Relaxed crystal structures

Ag3SnTe4 (I-42m), relaxed in r2SCAN+rVV10:
{"group": "I-42m", "cell": {"a": 6.314, "c": 12.888}, "sites": [["Ag", "2a", 0, 0, 0], ["Ag", "4d", 0, 0.5, 0.25], ["Sn", "2b", 0, 0, 0.5], ["Te", "8i", 0.2475, 0.2475, 0.1268]]}

La4Te7 (P-42m), relaxed in r2SCAN+rVV10:
{"group": "P-42m", "cell": {"a": 6.343, "c": 9.176}, "sites": [["La", "4n", 0.2469, 0.2469, 0.272], ["Te", "1a", 0, 0, 0], ["Te", "2e", 0.5, 0, 0], ["Te", "4n", 0.2532, 0.2532, 0.6348]]}

La4Te7 (P-4b2), relaxed in r2SCAN+rVV10:
{"group": "P-4b2", "cell": {"a": 9.013, "c": 9.138}, "sites": [["La", "8i", 0.2538, -0.0051, 0.2707], ["Te", "8i", 0.2464, -0.0013, 0.6348], ["Te", "2c", 0, 0.5, 0], ["Te", "4g", 0.239, 0.739, 0]]}

Y2PbTe (P4/mmm), relaxed in r2SCAN+rVV10:
{"group": "P4/mmm", "cell": {"a": 4.393, "c": 6.187}, "sites": [["Pb", "1a", 0, 0, 0], ["Te", "1d", 0.5, 0.5, 0.5], ["Y", "1c", 0.5, 0.5, 0], ["Y", "1b", 0, 0, 0.5]]}
